Relaxed structures from a DFT study of a vacancy of Mo beside an adatom of H in free-standing monolayer 2H-MoSe2

They can include metastable forms and reference structures, such as a clean host or a free molecule. Learned potentials proposed many of the starting structures, and made any amorphous part.

A slab (HMo35Se72, charge +2, net moment 1 μB), relaxed in r2SCAN+rVV10:
108
Lattice="19.822 0 0 -9.911 17.1663 0 0 0 19" pbc="T T F"
Se 3.319 1.915 7.161
Se 6.627 1.913 7.197
Se 9.923 1.91 7.219
Se 13.222 1.901 7.248
Se 0.027 1.96 7.208
Se 14.863 4.747 7.225
Se -1.654 4.764 7.207
Se 1.664 4.826 7.177
Se 4.971 4.782 7.197
Se 8.269 4.774 7.212
Se 11.564 4.764 7.22
Se -3.308 7.626 7.207
Se 0 7.64 7.204
Se 3.314 7.644 7.211
Se 6.616 7.637 7.22
Se 9.908 7.632 7.221
Se 13.207 7.624 7.212
Se -4.96 10.487 7.207
Se -1.649 10.492 7.209
Se 1.66 10.498 7.223
Se 4.961 10.496 7.241
Se 8.258 10.499 7.249
Se 11.543 10.497 7.225
Se -3.293 13.345 7.204
Se -6.611 13.35 7.206
Se 0.011 13.354 7.222
Se -8.196 16.204 7.204
Se -4.899 16.193 7.175
Se -1.633 16.213 7.21
Se 1.66 16.213 7.24
Se 16.539 1.856 7.285
Se 3.315 13.357 7.259
Se 6.604 13.355 7.298
Se 9.877 13.394 7.284
Se 4.957 16.207 7.298
Se 8.389 16.287 7.607
Mo 1.664 2.909 8.811
Mo 4.958 2.862 8.844
Mo -6.557 17.152 8.811
Mo 6.619 0.008 8.859
Mo 9.909 0.006 8.884
Mo 13.195 0.006 8.924
Mo -1.641 2.885 8.906
Mo 8.263 2.864 8.87
Mo 11.562 2.864 8.89
Mo 14.873 2.856 8.911
Mo 0.003 5.729 8.859
Mo 3.317 5.727 8.86
Mo 6.613 5.723 8.87
Mo 9.914 5.723 8.877
Mo 13.215 5.721 8.877
Mo 16.512 5.719 8.87
Mo -1.654 8.582 8.866
Mo 1.652 8.582 8.872
Mo 4.96 8.577 8.885
Mo 8.262 8.58 8.891
Mo 11.562 8.583 8.878
Mo 14.861 8.58 8.866
Mo -3.305 11.441 8.865
Mo -0.002 11.442 8.877
Mo 3.301 11.438 8.901
Mo 6.603 11.424 8.924
Mo 13.21 11.439 8.87
Mo 9.91 11.452 8.912
Mo -8.232 14.3 8.904
Mo -4.948 14.304 8.858
Mo -1.651 14.305 8.871
Mo 1.646 14.305 8.901
Mo 4.946 14.299 8.952
Mo 8.214 14.257 9.008
Mo 6.543 17.15 9.008
Se 0.017 1.862 10.41
Se -8.292 16.252 10.403
Se 3.289 1.898 10.478
Se 6.603 1.914 10.519
Se 9.901 1.915 10.542
Se -1.646 4.804 10.537
Se 1.656 4.776 10.514
Se 4.96 4.759 10.52
Se 8.261 4.768 10.532
Se 11.561 4.777 10.542
Se 14.864 4.784 10.545
Se -3.306 7.632 10.526
Se -0.003 7.631 10.526
Se 3.301 7.62 10.532
Se 6.61 7.616 10.543
Se 9.918 7.623 10.542
Se 13.217 7.63 10.534
Se -4.954 10.486 10.526
Se -1.659 10.486 10.529
Se 1.638 10.479 10.543
Se 11.576 10.48 10.545
Se -6.574 13.339 10.537
Se -3.303 13.348 10.525
Se -0.017 13.345 10.543
Se -4.945 16.212 10.514
Se -1.66 16.214 10.531
Se 13.199 1.925 10.569
Se 16.524 1.934 10.599
Se 4.938 10.46 10.564
Se 8.267 10.467 10.569
Se 3.27 13.332 10.577
Se 6.555 13.281 10.624
Se 9.938 13.343 10.599
Se 1.617 16.212 10.564
Se 4.869 16.201 10.623
Se 8.18 16.167 10.761
H 7.3 15.659 11.839

A slab (HMo35Se72, charge +2, net moment 1 μB), relaxed in r2SCAN+rVV10:
108
Lattice="19.822 0 0 -9.911 17.1663 0 0 0 19" pbc="T T F"
Se 3.314 1.913 7.631
Se 1.664 4.825 7.642
Se -4.9 16.194 7.639
Se 6.626 1.914 7.656
Se 9.924 1.911 7.676
Se 13.226 1.899 7.708
Se 0.028 1.952 7.697
Se 14.865 4.743 7.686
Se -1.654 4.764 7.671
Se 4.971 4.781 7.657
Se 8.27 4.775 7.669
Se 11.566 4.764 7.678
Se -3.309 7.625 7.667
Se -0.001 7.638 7.665
Se 3.313 7.643 7.67
Se 6.617 7.638 7.678
Se 9.909 7.634 7.679
Se 13.206 7.624 7.671
Se -4.962 10.486 7.667
Se -1.65 10.49 7.667
Se 1.658 10.496 7.681
Se 4.96 10.495 7.701
Se 8.258 10.503 7.71
Se 11.54 10.501 7.687
Se -6.611 13.35 7.669
Se -3.295 13.344 7.663
Se 0.009 13.352 7.68
Se 3.312 13.355 7.721
Se -8.201 16.208 7.691
Se -1.634 16.212 7.667
Se 1.659 16.212 7.699
Se 16.547 1.849 7.755
Se 6.597 13.355 7.762
Se 9.874 13.404 7.754
Se 4.954 16.2 7.761
Se 8.385 16.285 8.099
Mo 6.621 0.008 9.318
Mo 9.908 0.007 9.34
Mo 1.668 2.917 9.284
Mo 4.96 2.863 9.306
Mo 8.265 2.865 9.327
Mo 11.563 2.863 9.348
Mo 0.003 5.73 9.324
Mo 3.318 5.728 9.321
Mo 6.614 5.724 9.328
Mo 9.915 5.724 9.335
Mo 13.215 5.72 9.336
Mo 16.512 5.719 9.331
Mo -1.655 8.582 9.325
Mo 1.652 8.582 9.331
Mo 4.96 8.576 9.343
Mo 11.562 8.584 9.337
Mo 14.86 8.579 9.325
Mo -3.306 11.44 9.324
Mo -0.004 11.441 9.336
Mo 13.21 11.439 9.331
Mo -4.947 14.303 9.321
Mo -1.652 14.305 9.329
Mo -6.548 17.152 9.282
Mo 13.194 0.004 9.384
Mo -1.642 2.894 9.376
Mo 14.875 2.852 9.374
Mo 8.262 8.581 9.35
Mo 3.298 11.435 9.361
Mo 6.601 11.423 9.386
Mo 9.908 11.456 9.375
Mo -8.224 14.295 9.373
Mo 1.642 14.303 9.359
Mo 4.939 14.295 9.418
Mo 8.199 14.25 9.479
Mo 6.53 17.141 9.479
Se 0.019 1.914 10.911
Se 3.296 1.901 10.945
Se -8.246 16.229 10.902
Se 6.606 1.915 10.978
Se 9.902 1.915 11
Se 13.198 1.925 11.029
Se -1.649 4.813 11.005
Se 1.661 4.786 10.981
Se 4.963 4.761 10.98
Se 8.262 4.769 10.99
Se 11.561 4.776 10.999
Se 14.864 4.781 11.005
Se -3.308 7.633 10.986
Se -0.003 7.634 10.987
Se 3.302 7.622 10.992
Se 6.611 7.616 11.002
Se 9.918 7.622 11
Se 13.216 7.629 10.993
Se -4.953 10.484 10.986
Se -1.66 10.485 10.988
Se 1.635 10.477 11.003
Se 4.935 10.456 11.024
Se 8.267 10.467 11.03
Se 11.574 10.481 11.006
Se -6.566 13.332 11.003
Se -3.3 13.346 10.985
Se -0.02 13.343 11.002
Se 3.261 13.327 11.039
Se -4.934 16.21 10.979
Se -1.658 16.214 10.989
Se 1.612 16.211 11.022
H 9.21 16.761 11.033
Se 16.527 1.926 11.066
Se 6.538 13.267 11.098
Se 9.933 13.35 11.066
Se 4.848 16.194 11.097
Se 7.959 16.039 11.369

A slab (HMo35Se72, charge +2, net moment 1 μB), relaxed in r2SCAN+rVV10:
108
Lattice="19.822 0 0 -9.911 17.1663 0 0 0 19" pbc="T T F"
Se 16.507 1.912 7.63
Se -1.665 4.822 7.649
Se 4.901 16.192 7.632
Se -0.036 1.927 7.719
Se 6.595 1.898 7.709
Se 9.898 1.909 7.675
Se 13.196 1.914 7.655
Se 4.956 4.74 7.688
Se 1.651 4.755 7.678
Se 8.256 4.762 7.679
Se 11.552 4.773 7.67
Se 14.852 4.781 7.659
Se -3.312 7.64 7.673
Se 0.001 7.635 7.668
Se 3.309 7.621 7.669
Se 6.615 7.621 7.672
Se 9.913 7.631 7.68
Se 13.206 7.636 7.68
Se -4.959 10.492 7.701
Se -1.657 10.492 7.682
Se 1.65 10.487 7.668
Se 4.962 10.483 7.666
Se 8.282 10.497 7.686
Se 11.565 10.5 7.708
Se -0.009 13.349 7.679
Se 3.295 13.341 7.661
Se 6.607 13.342 7.662
Se -3.311 13.352 7.72
Se 9.95 13.399 7.746
Se -1.659 16.21 7.698
Se 1.633 16.21 7.665
Se 8.185 16.192 7.667
Se 3.272 1.847 7.76
Se -6.594 13.353 7.759
Se -4.953 16.198 7.76
Se -8.386 16.286 8.101
Mo 9.915 0.005 9.339
Mo 13.202 0.006 9.314
Mo -1.667 2.912 9.285
Mo 8.259 2.861 9.348
Mo 11.557 2.863 9.326
Mo 14.863 2.863 9.307
Mo -0.003 5.728 9.328
Mo 3.311 5.717 9.334
Mo 6.606 5.718 9.338
Mo 9.907 5.722 9.336
Mo 13.208 5.722 9.33
Mo 16.502 5.726 9.326
Mo -1.651 8.58 9.334
Mo 1.655 8.579 9.327
Mo 4.962 8.577 9.326
Mo 8.26 8.582 9.337
Mo 14.862 8.574 9.345
Mo 0.004 11.439 9.336
Mo 3.306 11.438 9.324
Mo 6.613 11.437 9.329
Mo 1.652 14.303 9.327
Mo 4.948 14.301 9.316
Mo 6.545 17.152 9.281
Mo 6.629 0.002 9.384
Mo 4.946 2.85 9.376
Mo 1.64 2.888 9.388
Mo 11.56 8.58 9.35
Mo -3.297 11.433 9.361
Mo 13.221 11.421 9.384
Mo 9.914 11.454 9.371
Mo -4.938 14.293 9.417
Mo -1.641 14.301 9.359
Mo 8.224 14.292 9.357
Mo -8.198 14.249 9.475
Mo -6.527 17.139 9.479
Se -0.015 1.926 10.937
Se 16.525 1.898 10.946
Se 8.259 16.242 10.874
Se 6.625 1.922 11.029
Se 9.921 1.913 10.999
Se 13.216 1.912 10.976
Se -1.661 4.782 10.985
Se 1.651 4.814 11.009
Se 4.958 4.78 11.008
Se 8.261 4.774 11
Se 11.559 4.766 10.99
Se 14.858 4.759 10.983
Se -3.302 7.621 10.995
Se 0.004 7.633 10.99
Se 3.309 7.632 10.988
Se 6.607 7.628 10.994
Se 9.904 7.621 11.001
Se 13.211 7.615 11.003
Se -4.935 10.456 11.024
Se -1.635 10.476 11.004
Se 1.661 10.484 10.988
Se 4.955 10.484 10.985
Se 8.249 10.481 11.004
Se 11.554 10.467 11.029
Se -3.26 13.325 11.038
Se 0.021 13.342 11.001
Se 3.302 13.345 10.982
Se 6.571 13.336 10.997
Se -1.611 16.209 11.021
Se 1.66 16.212 10.987
Se 4.932 16.207 10.975
H -9.201 16.769 11.036
Se 3.298 1.922 11.071
Se -6.539 13.266 11.096
Se 9.887 13.353 11.058
Se -4.846 16.191 11.098
Se -7.956 16.034 11.37

A slab (HMo35Se72, charge +2, net moment 3 μB), relaxed in r2SCAN+rVV10:
108
Lattice="19.822 0 0 -9.911 17.1663 0 0 0 19" pbc="T T F"
Se 0.054 1.928 7.191
Se 3.351 1.934 7.155
Se 6.636 1.915 7.199
Se 9.931 1.907 7.219
Se -1.645 4.739 7.207
Se 14.875 4.738 7.223
Se 1.663 4.806 7.182
Se 4.978 4.788 7.199
Se 8.273 4.775 7.211
Se 11.572 4.766 7.221
Se -3.305 7.618 7.21
Se 0.001 7.631 7.202
Se 3.309 7.642 7.209
Se 6.617 7.646 7.22
Se 9.914 7.638 7.221
Se 13.209 7.625 7.213
Se -4.965 10.493 7.21
Se -1.655 10.488 7.207
Se 1.653 10.495 7.221
Se 4.957 10.493 7.24
Se 11.541 10.512 7.223
Se 0.005 13.349 7.221
Se -6.629 13.371 7.207
Se -3.301 13.35 7.202
Se -8.214 16.247 7.191
Se -4.917 16.202 7.182
Se -1.638 16.209 7.209
Se 1.655 16.211 7.24
Se 16.55 1.843 7.295
Se 13.23 1.894 7.253
Se 8.256 10.509 7.253
Se 3.304 13.351 7.262
Se 6.587 13.351 7.292
Se 9.872 13.41 7.295
Se 4.946 16.194 7.292
Se 8.356 16.268 7.616
Mo 3.35 0.038 8.816
Mo 1.709 2.881 8.816
Mo 4.974 2.871 8.85
Mo 6.624 0.006 8.86
Mo 9.905 0.001 8.884
Mo -1.612 2.864 8.907
Mo 8.275 2.865 8.87
Mo 11.567 2.865 8.891
Mo 14.879 2.855 8.914
Mo -0.001 5.719 8.857
Mo 3.318 5.732 8.86
Mo 6.62 5.732 8.87
Mo 9.918 5.725 8.877
Mo 13.227 5.717 8.878
Mo 16.52 5.706 8.872
Mo -1.65 8.577 8.864
Mo 1.649 8.581 8.872
Mo 4.954 8.576 8.884
Mo 8.266 8.584 8.891
Mo 11.566 8.595 8.878
Mo 14.86 8.579 8.866
Mo -3.307 11.447 8.864
Mo -0.01 11.438 8.877
Mo 3.296 11.428 8.901
Mo 6.591 11.428 8.927
Mo 9.913 11.457 8.914
Mo 13.203 11.452 8.872
Mo -8.235 14.337 8.908
Mo -4.958 14.304 8.857
Mo -1.654 14.303 8.872
Mo 1.635 14.305 8.901
Mo 3.283 17.159 8.927
Mo 8.184 14.246 9.011
Mo 4.934 14.292 8.955
Mo 6.519 17.13 9.011
Se 0.034 1.802 10.388
Se -8.332 16.293 10.388
Se 3.319 1.915 10.5
Se 6.616 1.915 10.52
Se 9.909 1.912 10.543
Se -1.636 4.781 10.537
Se 1.659 4.76 10.509
Se 4.967 4.771 10.52
Se 8.265 4.771 10.532
Se 11.569 4.779 10.541
Se -3.304 7.626 10.522
Se -0.002 7.622 10.525
Se 3.296 7.617 10.534
Se 6.611 7.624 10.543
Se 9.924 7.628 10.541
Se 13.218 7.631 10.532
Se -4.957 10.491 10.522
Se -1.665 10.482 10.528
Se 1.631 10.475 10.544
Se -0.023 13.34 10.544
Se -6.587 13.357 10.537
Se -3.31 13.353 10.525
Se -4.958 16.222 10.509
Se -1.666 16.211 10.534
Se 13.204 1.92 10.568
Se 16.538 1.922 10.597
Se 14.875 4.778 10.55
Se 4.932 10.454 10.567
Se 8.266 10.474 10.568
Se 11.576 10.492 10.55
Se 3.257 13.324 10.577
Se 6.537 13.274 10.635
Se 9.934 13.36 10.597
Se 1.61 16.209 10.567
Se 4.855 16.189 10.635
Se 8.154 16.151 10.764
H 7.278 15.642 11.845

A slab (HMo35Se72, net moment 3 μB), relaxed in r2SCAN+rVV10:
108
Lattice="19.822 0 0 -9.911 17.1663 0 0 0 19" pbc="T T F"
Se 0.058 1.941 7.22
Se 3.326 1.917 7.199
Se 6.626 1.909 7.215
Se 9.925 1.905 7.229
Se 13.232 1.89 7.25
Se 14.877 4.737 7.231
Se -1.639 4.763 7.214
Se 1.667 4.816 7.19
Se 4.969 4.781 7.214
Se 8.271 4.77 7.222
Se 11.572 4.76 7.229
Se -3.306 7.624 7.217
Se 0 7.64 7.213
Se 3.309 7.643 7.217
Se 6.614 7.637 7.229
Se 9.913 7.632 7.229
Se 13.213 7.623 7.222
Se -4.965 10.493 7.22
Se -1.656 10.492 7.217
Se 1.65 10.494 7.228
Se 4.95 10.49 7.242
Se 11.546 10.503 7.238
Se -3.305 13.35 7.219
Se 0 13.35 7.228
Se -6.622 13.369 7.226
Se -4.929 16.204 7.199
Se -1.643 16.21 7.22
Se 1.651 16.205 7.244
Se 16.567 1.845 7.287
Se 8.253 10.501 7.253
Se 3.299 13.346 7.258
Se 6.589 13.343 7.286
Se 9.883 13.394 7.29
Se 4.938 16.187 7.282
Se -8.264 16.26 7.263
Se 8.372 16.273 7.619
Mo 1.693 2.922 8.843
Mo 3.358 0.007 8.857
Mo 6.618 -0.001 8.873
Mo 14.883 2.842 8.908
Mo -1.607 2.888 8.901
Mo 4.972 2.869 8.865
Mo 8.27 2.862 8.879
Mo 11.573 2.856 8.893
Mo -3.298 5.716 8.875
Mo 0.008 5.734 8.868
Mo 3.314 5.739 8.871
Mo 6.616 5.724 8.878
Mo 9.919 5.721 8.883
Mo 13.225 5.715 8.882
Mo -1.654 8.584 8.873
Mo 1.65 8.585 8.878
Mo 4.953 8.579 8.888
Mo 8.263 8.582 8.894
Mo 11.567 8.582 8.884
Mo 14.864 8.581 8.875
Mo -3.308 11.442 8.875
Mo -0.009 11.441 8.883
Mo 3.291 11.432 8.902
Mo 6.587 11.419 8.922
Mo 9.903 11.448 8.915
Mo -6.61 11.45 8.883
Mo -8.247 14.309 8.913
Mo -4.953 14.31 8.876
Mo -1.655 14.303 8.88
Mo 1.637 14.297 8.903
Mo 4.926 14.284 8.946
Mo -0.005 17.164 8.889
Mo 3.282 17.159 8.921
Mo 8.192 14.233 9.004
Mo 6.531 17.103 8.984
Se 0.038 1.875 10.436
Se 3.309 1.915 10.509
Se 6.612 1.91 10.529
Se 9.911 1.909 10.544
Se -1.634 4.793 10.54
Se 1.661 4.789 10.533
Se 4.962 4.77 10.529
Se 8.266 4.768 10.537
Se 11.571 4.77 10.541
Se 14.878 4.766 10.543
Se -3.303 7.628 10.53
Se -0.003 7.633 10.531
Se 3.299 7.627 10.54
Se 6.609 7.621 10.544
Se 9.92 7.624 10.543
Se 13.221 7.625 10.537
Se -4.957 10.489 10.534
Se -1.662 10.485 10.535
Se 1.632 10.478 10.547
Se 11.572 10.485 10.548
Se -3.307 13.348 10.533
Se -0.022 13.341 10.548
Se -6.589 13.358 10.548
Se -4.945 16.213 10.539
Se -1.66 16.21 10.54
Se -8.281 16.266 10.464
Se 13.215 1.913 10.565
Se 16.559 1.91 10.569
Se 4.93 10.459 10.565
Se 8.259 10.471 10.568
Se 3.26 13.324 10.577
Se 6.539 13.274 10.626
Se 9.941 13.344 10.593
Se 1.616 16.205 10.563
Se 4.866 16.185 10.62
Se 8.189 16.155 10.728
H 7.304 15.652 11.81

A slab (HMo35Se72, net moment 1 μB), relaxed in r2SCAN+rVV10:
108
Lattice="19.822 0 0 -9.911 17.1663 0 0 0 19" pbc="T T F"
Se 3.333 1.925 7.203
Se 6.627 1.912 7.231
Se 9.921 1.91 7.246
Se -1.646 4.734 7.249
Se 1.654 4.78 7.22
Se 4.968 4.786 7.227
Se 8.27 4.778 7.239
Se 11.568 4.77 7.249
Se -3.304 7.615 7.245
Se -0.004 7.62 7.239
Se 3.302 7.632 7.237
Se 6.613 7.643 7.244
Se 9.912 7.643 7.248
Se 13.212 7.631 7.247
Se -4.958 10.487 7.243
Se -1.653 10.481 7.241
Se 1.646 10.485 7.246
Se 11.55 10.514 7.25
Se -3.294 13.343 7.235
Se -0.001 13.345 7.247
Se -6.596 13.356 7.225
Se -8.214 16.24 7.234
Se -4.918 16.203 7.214
Se -1.642 16.209 7.237
Se 0.034 1.844 7.266
Se 13.222 1.901 7.273
Se 16.525 1.857 7.301
Se 14.87 4.754 7.257
Se 4.945 10.488 7.257
Se 8.257 10.514 7.266
Se 3.292 13.347 7.273
Se 6.565 13.34 7.28
Se 9.876 13.422 7.301
Se 1.646 16.208 7.257
Se 4.94 16.2 7.298
Se 8.313 16.242 7.543
Mo 3.363 0.032 8.856
Mo 6.622 0.001 8.889
Mo 9.904 0 8.906
Mo -1.628 2.834 8.92
Mo 1.683 2.871 8.87
Mo 4.97 2.875 8.879
Mo 8.267 2.868 8.895
Mo 11.562 2.865 8.913
Mo 14.872 2.862 8.934
Mo 0.005 5.711 8.894
Mo 3.31 5.725 8.888
Mo 6.615 5.73 8.894
Mo 9.916 5.731 8.902
Mo 13.217 5.724 8.907
Mo 16.521 5.711 8.907
Mo -4.954 8.58 8.9
Mo -1.653 8.574 8.898
Mo 1.647 8.575 8.898
Mo 4.95 8.576 8.904
Mo 8.26 8.594 8.909
Mo 11.563 8.597 8.904
Mo -3.303 11.439 8.896
Mo -0.007 11.435 8.903
Mo 3.287 11.43 8.917
Mo 6.584 11.43 8.932
Mo -6.607 11.452 8.899
Mo 9.911 11.467 8.921
Mo -8.195 14.343 8.903
Mo -4.945 14.302 8.887
Mo -1.653 14.302 8.898
Mo 1.633 14.3 8.918
Mo 3.273 17.157 8.935
Mo 16.418 0 9.01
Mo 4.926 14.288 8.954
Mo 8.151 14.263 8.977
Se -8.297 16.274 10.448
Se 0.052 1.793 10.462
Se 3.323 1.912 10.533
Se 6.612 1.913 10.544
Se 1.659 4.758 10.548
Se 4.962 4.773 10.546
Se -4.948 16.215 10.543
Se 9.904 1.913 10.562
Se 13.2 1.916 10.581
Se 16.521 1.926 10.613
Se -1.632 4.755 10.563
Se 8.262 4.775 10.554
Se 11.561 4.778 10.564
Se 14.867 4.782 10.574
Se -3.301 7.623 10.559
Se -0.002 7.617 10.554
Se 3.297 7.617 10.555
Se 6.609 7.628 10.559
Se 9.915 7.637 10.56
Se 13.215 7.637 10.56
Se -4.955 10.49 10.554
Se -1.659 10.48 10.557
Se 1.633 10.472 10.565
Se 4.931 10.461 10.577
Se 8.265 10.492 10.575
Se 11.568 10.505 10.564
Se -3.303 13.348 10.552
Se -0.02 13.34 10.565
Se 3.26 13.327 10.588
Se 6.537 13.288 10.629
Se -6.58 13.36 10.564
Se 9.925 13.397 10.565
Se -1.66 16.21 10.557
Se 1.613 16.206 10.581
Se 4.861 16.191 10.63
Se 8.182 16.181 10.708
H 7.307 15.673 11.797

A slab (HMo35Se72, net moment 3 μB), relaxed in r2SCAN+rVV10:
108
Lattice="19.822 0 0 -9.911 17.1663 0 0 0 19" pbc="T T F"
Se 0.049 1.892 7.733
Se 3.323 1.919 7.668
Se 6.627 1.912 7.676
Se 9.924 1.909 7.69
Se 13.227 1.893 7.715
Se -1.641 4.747 7.689
Se 14.874 4.74 7.701
Se 1.662 4.801 7.661
Se 4.969 4.783 7.677
Se 8.27 4.776 7.682
Se 11.57 4.766 7.691
Se -3.307 7.619 7.681
Se -0.002 7.63 7.68
Se 3.307 7.639 7.68
Se 6.615 7.643 7.69
Se 9.911 7.641 7.69
Se 13.21 7.629 7.684
Se -4.963 10.491 7.679
Se -1.654 10.486 7.678
Se 1.649 10.49 7.689
Se 4.949 10.492 7.705
Se 8.253 10.514 7.713
Se 11.54 10.516 7.698
Se -3.298 13.346 7.677
Se 0 13.347 7.688
Se 3.295 13.347 7.722
Se 6.574 13.348 7.75
Se -6.61 13.368 7.682
Se -4.909 16.203 7.656
Se -1.638 16.21 7.678
Se 1.65 16.206 7.704
Se -8.213 16.253 7.711
Se 16.555 1.849 7.762
Se 9.88 13.427 7.759
Se 4.937 16.192 7.752
Se 8.374 16.281 8.12
Mo 3.382 0.003 9.317
Mo 6.628 0 9.334
Mo 9.906 -0.001 9.349
Mo 1.69 2.916 9.324
Mo 4.974 2.872 9.329
Mo 8.269 2.867 9.339
Mo -3.298 5.715 9.344
Mo 0.007 5.724 9.339
Mo 3.312 5.735 9.335
Mo 6.617 5.73 9.339
Mo 9.917 5.728 9.343
Mo 13.22 5.722 9.346
Mo -1.656 8.58 9.336
Mo 1.649 8.581 9.34
Mo 4.952 8.579 9.349
Mo 11.564 8.593 9.344
Mo 14.863 8.581 9.336
Mo -3.305 11.44 9.334
Mo -0.009 11.437 9.343
Mo -6.609 11.452 9.34
Mo -4.943 14.307 9.334
Mo -1.652 14.302 9.339
Mo 14.873 2.844 9.379
Mo -1.634 2.878 9.381
Mo 11.568 2.862 9.355
Mo 8.262 8.593 9.355
Mo 3.287 11.432 9.364
Mo 6.588 11.424 9.385
Mo 9.9 11.468 9.374
Mo -8.217 14.321 9.373
Mo 1.633 14.297 9.364
Mo 4.918 14.285 9.415
Mo 3.272 17.16 9.385
Mo 8.161 14.259 9.462
Mo 6.506 17.125 9.476
Se -8.231 16.244 10.938
Se 0.041 1.905 10.952
Se 3.318 1.912 10.975
Se 6.616 1.913 10.991
Se 9.907 1.912 11.004
Se 13.202 1.915 11.031
Se -1.637 4.79 11.013
Se 1.663 4.788 11.004
Se 4.964 4.773 10.991
Se 8.265 4.773 10.997
Se 11.566 4.776 11.004
Se 14.87 4.773 11.009
Se -3.306 7.629 10.995
Se -0.004 7.631 10.995
Se 3.299 7.626 11.001
Se 6.61 7.627 11.004
Se 9.918 7.633 11.003
Se 13.216 7.634 10.999
Se -4.956 10.489 10.993
Se -1.662 10.483 10.996
Se 1.63 10.475 11.009
Se 4.929 10.459 11.025
Se 8.263 10.484 11.03
Se 11.566 10.5 11.006
Se -3.301 13.345 10.993
Se -0.023 13.338 11.008
Se 3.251 13.322 11.041
Se -6.574 13.351 11.008
Se 9.933 13.384 11.042
Se -4.925 16.209 11.001
Se -1.655 16.209 11.001
Se 1.609 16.205 11.025
H 9.221 16.788 10.984
Se 16.54 1.924 11.056
Se 6.526 13.272 11.096
Se 4.838 16.183 11.101
Se 7.974 16.056 11.344

A slab (HMo35Se72, net moment 5 μB), relaxed in r2SCAN+rVV10:
108
Lattice="19.822 0 0 -9.911 17.1663 0 0 0 19" pbc="T T F"
Se -4.93 16.189 7.249
Se 3.294 1.901 7.286
Se 6.608 1.904 7.267
Se 9.911 1.907 7.262
Se 13.213 1.906 7.272
Se 16.523 1.901 7.292
Se -1.657 4.811 7.255
Se 1.645 4.801 7.25
Se 4.954 4.769 7.267
Se 8.259 4.767 7.263
Se 11.563 4.768 7.267
Se 14.866 4.77 7.276
Se -3.307 7.636 7.27
Se -0.002 7.641 7.271
Se 3.303 7.637 7.261
Se 6.608 7.628 7.262
Se 9.911 7.628 7.266
Se 13.214 7.628 7.269
Se -4.95 10.483 7.27
Se -1.651 10.49 7.265
Se 1.65 10.492 7.263
Se 4.95 10.485 7.263
Se 8.258 10.488 7.272
Se 11.565 10.488 7.276
Se -6.573 13.325 7.255
Se -3.294 13.343 7.271
Se 0.001 13.348 7.263
Se 3.298 13.348 7.271
Se 6.586 13.335 7.263
Se 9.909 13.358 7.291
Se -1.645 16.207 7.261
Se 1.646 16.21 7.264
Se 4.93 16.201 7.264
Se -0.017 1.89 7.435
Se -8.281 16.206 7.435
Se 8.305 16.239 7.449
Mo 9.909 -0.001 8.921
Mo 4.96 2.863 8.926
Mo 8.261 2.859 8.92
Mo 11.558 2.86 8.924
Mo 14.857 2.865 8.934
Mo -1.69 2.959 8.94
Mo 1.691 2.954 8.945
Mo -3.306 5.739 8.934
Mo -0.002 5.737 8.932
Mo 3.302 5.739 8.923
Mo 6.607 5.723 8.92
Mo 9.909 5.72 8.921
Mo 13.212 5.724 8.927
Mo -1.655 8.591 8.928
Mo 1.655 8.591 8.923
Mo 4.954 8.581 8.92
Mo 8.257 8.578 8.924
Mo 11.563 8.578 8.927
Mo 14.865 8.582 8.929
Mo -6.592 11.432 8.934
Mo -3.298 11.436 8.927
Mo 0 11.444 8.923
Mo 3.299 11.438 8.924
Mo 6.592 11.43 8.93
Mo 9.91 11.433 8.934
Mo -8.193 14.221 8.94
Mo 8.203 14.231 8.948
Mo -4.943 14.295 8.932
Mo -1.643 14.303 8.923
Mo 1.645 14.303 8.924
Mo 4.944 14.298 8.934
Mo -6.506 17.152 8.944
Mo -3.29 17.155 8.922
Mo 3.285 17.159 8.93
Mo 6.515 17.153 8.948
Se 0.011 1.925 10.478
Se -8.237 16.212 10.477
Se 3.31 1.91 10.59
Se 6.614 1.905 10.577
Se 9.907 1.907 10.579
Se 13.201 1.909 10.586
Se 16.512 1.917 10.59
Se -1.653 4.816 10.619
Se 1.657 4.82 10.612
Se 4.958 4.774 10.578
Se 8.257 4.767 10.577
Se 11.557 4.768 10.581
Se 14.859 4.775 10.588
Se -3.306 7.641 10.59
Se 0.001 7.647 10.584
Se 3.306 7.639 10.582
Se 6.606 7.626 10.579
Se 9.908 7.624 10.581
Se 13.212 7.627 10.586
Se -4.946 10.481 10.59
Se -1.647 10.492 10.587
Se 1.649 10.492 10.583
Se 4.944 10.477 10.584
Se 8.254 10.478 10.585
Se 11.566 10.48 10.587
Se -6.566 13.325 10.619
Se -3.287 13.343 10.584
Se 0 13.348 10.584
Se 3.289 13.342 10.583
Se 6.569 13.313 10.609
Se 9.916 13.34 10.59
Se -4.907 16.19 10.612
Se -1.642 16.209 10.582
Se 1.635 16.208 10.584
Se 4.903 16.197 10.61
Se 8.28 16.224 10.551
H 7.52 15.785 11.751
